Relaxed surfaces of TiTe2 (P-3m1)

Miller indices refer to the conventional cell with roughly a = 3.8 Å, c = 6.5 Å. A slab's termination, or an adsorbate's site, needn't be the most stable one. Unless it was free, the lattice is the bulk crystal's, which may come from another functional.

A (0001) slab (4 Te and 2 Ti atoms), relaxed in r2SCAN+rVV10:
6
Lattice="3.7802 0 0 -1.8901 3.2738 0 0 0 24.718" pbc="T T F"
Te 1.89 1.091 7.304
Ti 0 0 9.016
Te 0 2.183 10.712
Te 1.89 1.091 14.006
Ti 0 0 15.702
Te 0 2.183 17.414
